Relaxed structures from a DFT study of Ti(OtBu)4 adsorbed on bare Cu(111)

They can include metastable forms and reference structures, such as a clean host or a free molecule. Learned potentials proposed many of the starting structures, and made any amorphous part.

A slab (C16Cu108H36O4Ti), relaxed in vdW-DF2 with the first 54 atoms held:
165
Lattice="13.7917 0 0 -6.8958 11.9439 0 0 0 31.629" pbc="T T F"
Cu 3.065 0 5.271
Cu 7.662 0 5.271
Cu 12.259 0 5.271
Cu 0.766 1.327 5.271
Cu 5.363 1.327 5.271
Cu 9.961 1.327 5.271
Cu -1.533 2.655 5.271
Cu 3.065 2.655 5.271
Cu 7.662 2.655 5.271
Cu 0.767 3.981 5.271
Cu 5.363 3.981 5.271
Cu 9.961 3.981 5.271
Cu -1.533 5.308 5.271
Cu 3.065 5.308 5.271
Cu 7.662 5.308 5.271
Cu -3.831 6.636 5.271
Cu 0.766 6.636 5.271
Cu 5.363 6.636 5.271
Cu -1.533 7.963 5.271
Cu 3.065 7.963 5.271
Cu 7.662 7.963 5.271
Cu -3.831 9.289 5.271
Cu 0.767 9.289 5.271
Cu 5.363 9.289 5.271
Cu -6.13 10.617 5.271
Cu -1.533 10.617 5.271
Cu 3.065 10.617 5.271
Cu 1.533 0 7.439
Cu 6.13 0 7.439
Cu 10.726 0 7.439
Cu -0.766 1.327 7.439
Cu 3.831 1.327 7.439
Cu 8.428 1.327 7.439
Cu 1.533 2.655 7.439
Cu 6.13 2.655 7.439
Cu 10.726 2.655 7.439
Cu -0.766 3.981 7.439
Cu 3.831 3.981 7.439
Cu 8.428 3.981 7.439
Cu -3.065 5.308 7.439
Cu 1.533 5.308 7.439
Cu 6.13 5.308 7.439
Cu -0.767 6.636 7.439
Cu 3.831 6.636 7.439
Cu 8.428 6.636 7.439
Cu -3.065 7.963 7.439
Cu 1.533 7.963 7.439
Cu 6.13 7.963 7.439
Cu -5.363 9.289 7.439
Cu -0.767 9.289 7.439
Cu 3.831 9.289 7.439
Cu -3.065 10.617 7.439
Cu 1.533 10.617 7.439
Cu 6.13 10.617 7.439
Cu 2.283 1.299 9.589
Cu 6.882 1.299 9.588
Cu 11.476 1.299 9.587
Cu -0.016 2.626 9.587
Cu 4.583 2.627 9.589
Cu 9.176 2.627 9.587
Cu 2.283 3.955 9.588
Cu 6.881 3.954 9.59
Cu 11.475 3.953 9.587
Cu -0.017 5.281 9.588
Cu 4.583 5.281 9.589
Cu 9.177 5.282 9.588
Cu -2.316 6.609 9.589
Cu 2.284 6.609 9.588
Cu 6.879 6.608 9.591
Cu -0.017 7.937 9.589
Cu 4.581 7.933 9.59
Cu 9.177 7.935 9.589
Cu -2.316 9.264 9.589
Cu 2.281 9.26 9.589
Cu 6.879 9.26 9.589
Cu -4.614 10.587 9.588
Cu -0.016 10.589 9.59
Cu 4.58 10.587 9.588
Cu -2.314 11.916 9.589
Cu 2.281 11.913 9.588
Cu 6.881 11.915 9.588
Cu 0.739 1.286 11.749
Cu 5.344 1.284 11.743
Cu 9.931 1.284 11.737
Cu 3.04 2.615 11.741
Cu 12.234 2.612 11.744
Cu 0.741 3.938 11.746
Cu 5.342 3.941 11.749
Cu 9.933 3.94 11.743
Cu -1.56 5.266 11.739
Cu 3.043 5.269 11.745
Cu 0.744 6.595 11.74
Cu 9.933 6.595 11.747
Cu -1.557 7.924 11.746
Cu 5.339 9.245 11.748
Cu 3.038 10.573 11.748
Cu 7.637 10.573 11.747
Cu -3.856 11.901 11.741
Cu 5.341 11.901 11.737
Cu 7.636 2.612 11.753
Cu 7.638 5.267 11.753
Cu 5.339 6.593 11.754
Cu 3.041 7.922 11.753
Cu 7.637 7.921 11.753
Cu -3.855 9.246 11.751
Cu 0.742 9.248 11.756
Cu -1.555 10.574 11.752
Cu 0.742 11.901 11.755
H -1.613 5.293 14.446
H 2.756 0.129 14.487
H 3.001 2.696 14.506
H 0.938 5.646 14.555
H 11.321 2.21 14.739
H 5.7 11.92 14.713
H 9.778 1.343 14.873
H 4.195 10.993 14.883
H 4.571 2.542 15.32
H -2.59 11.879 15.33
C 10.608 1.774 15.443
H -1.888 6.773 15.387
C 4.987 11.511 15.434
C 3.232 0.087 15.471
C 3.491 2.619 15.481
C -1.699 5.698 15.459
H 0.707 7.138 15.488
C 0.82 6.053 15.563
H -2.555 5.222 15.944
H 3.286 3.538 16.037
H -4.074 11.173 16.01
H 10.217 2.576 16.074
H 1.731 5.834 16.128
H 5.512 10.783 16.058
C 2.955 1.391 16.248
O -0.206 3.98 16.249
C 11.295 0.696 16.307
C -0.405 5.416 16.252
O 1.517 1.521 16.358
H 2.576 11.583 16.87
O 12.389 1.316 17.025
Ti 0.081 2.389 17.119
C 10.32 0.128 17.358
H 4.648 1.214 17.614
C 3.561 1.32 17.666
C -0.536 5.911 17.707
H -0.67 6.996 17.729
H 9.939 0.931 17.994
H 3.932 11.34 17.989
H 3.153 0.464 18.208
H 3.325 2.227 18.228
H -1.398 5.445 18.191
H 0.359 5.657 18.279
O 0.438 2.74 18.88
H 11.781 2.123 19.797
H 13.587 0.319 19.85
H 1.454 0.737 20.321
C 0.094 2.436 20.26
H -1.611 3.789 20.258
C 0.399 0.944 20.512
C -1.405 2.737 20.467
H 0.774 4.392 20.926
H 2.029 3.142 20.96
C 0.972 3.341 21.147
H 0.173 0.674 21.547
H 12.091 2.525 21.498
H 0.764 3.163 22.205

The free adsorbate (C16H36O4Ti), relaxed in rev-vdW-DF2:
57
C16H36O4Ti
Ti 0.116 -0.246 0.37
C -2.51 1.176 -1.996
C -2.38 1.426 -0.491
C -2.537 2.915 -0.173
C -3.396 0.589 0.29
O -1.066 1.041 -0.089
H -1.752 1.754 -2.545
H -2.363 0.108 -2.217
H -3.504 1.474 -2.359
H -2.412 3.089 0.906
H -1.776 3.501 -0.709
H -3.532 3.276 -0.472
H -3.237 -0.481 0.093
H -4.424 0.853 0.003
H -3.279 0.761 1.37
C 1.996 2.043 -1.732
C 2.224 0.531 -1.813
C 3.712 0.196 -1.68
C 1.653 -0.033 -3.118
O 1.548 -0.095 -0.724
H 2.407 2.44 -0.793
H 2.486 2.556 -2.573
H 0.92 2.266 -1.761
H 4.099 0.571 -0.722
H 4.291 0.652 -2.496
H 3.86 -0.893 -1.71
H 2.16 0.407 -3.99
H 1.787 -1.124 -3.152
H 0.579 0.191 -3.19
C -1.248 -2.93 -1.875
C -0.663 -3.14 -0.475
C 0.768 -3.679 -0.559
C -1.551 -4.075 0.349
O -0.637 -1.883 0.2
H -1.302 -3.881 -2.424
H -2.263 -2.513 -1.804
H -0.621 -2.231 -2.449
H 1.183 -3.805 0.451
H 1.407 -2.974 -1.111
H 0.789 -4.652 -1.071
H -1.142 -4.187 1.363
H -2.567 -3.662 0.429
H -1.612 -5.069 -0.118
C 1.663 2.136 2.371
C 0.904 1 3.064
C -0.416 1.512 3.649
C 1.769 0.357 4.151
O 0.603 -0.017 2.11
H 2.584 1.749 1.91
H 1.039 2.587 1.584
H 1.936 2.923 3.089
H -0.237 2.286 4.41
H -0.969 0.683 4.114
H -1.038 1.943 2.851
H 2.026 1.088 4.932
H 2.699 -0.032 3.713
H 1.229 -0.48 4.616

The free adsorbate (C16H36O4Ti), relaxed in vdW-DF2:
57
C16H36O4Ti
Ti 0.158 -0.275 0.401
C -2.531 1.172 -2.051
C -2.388 1.396 -0.531
C -2.52 2.891 -0.178
C -3.409 0.546 0.254
O -1.052 0.984 -0.146
H -1.774 1.745 -2.591
H -2.404 0.114 -2.293
H -3.518 1.49 -2.397
H -2.381 3.04 0.894
H -1.763 3.473 -0.709
H -3.508 3.268 -0.456
H -3.271 -0.514 0.032
H -4.43 0.83 -0.012
H -3.276 0.693 1.328
C 2.145 2.049 -1.651
C 2.274 0.52 -1.814
C 3.752 0.084 -1.801
C 1.567 0.043 -3.101
O 1.633 -0.121 -0.681
H 2.631 2.374 -0.729
H 2.614 2.566 -2.492
H 1.092 2.338 -1.607
H 4.227 0.393 -0.867
H 4.296 0.535 -2.635
H 3.826 -1.002 -1.882
H 2.033 0.486 -3.985
H 1.629 -1.044 -3.186
H 0.514 0.331 -3.085
C -1.315 -2.902 -1.84
C -0.646 -3.198 -0.481
C 0.782 -3.747 -0.676
C -1.504 -4.169 0.355
O -0.564 -1.959 0.27
H -1.417 -3.818 -2.428
H -2.31 -2.478 -1.688
H -0.717 -2.19 -2.413
H 1.252 -3.925 0.294
H 1.394 -3.03 -1.227
H 0.76 -4.688 -1.231
H -1.041 -4.336 1.329
H -2.5 -3.751 0.514
H -1.606 -5.131 -0.155
C 1.63 2.226 2.415
C 0.875 1.082 3.125
C -0.474 1.58 3.687
C 1.742 0.46 4.238
O 0.597 0.028 2.168
H 2.557 1.85 1.976
H 1.016 2.653 1.618
H 1.879 3.023 3.121
H -0.318 2.36 4.438
H -1.015 0.753 4.15
H -1.089 1.99 2.883
H 1.978 1.201 5.006
H 2.676 0.081 3.819
H 1.212 -0.372 4.705
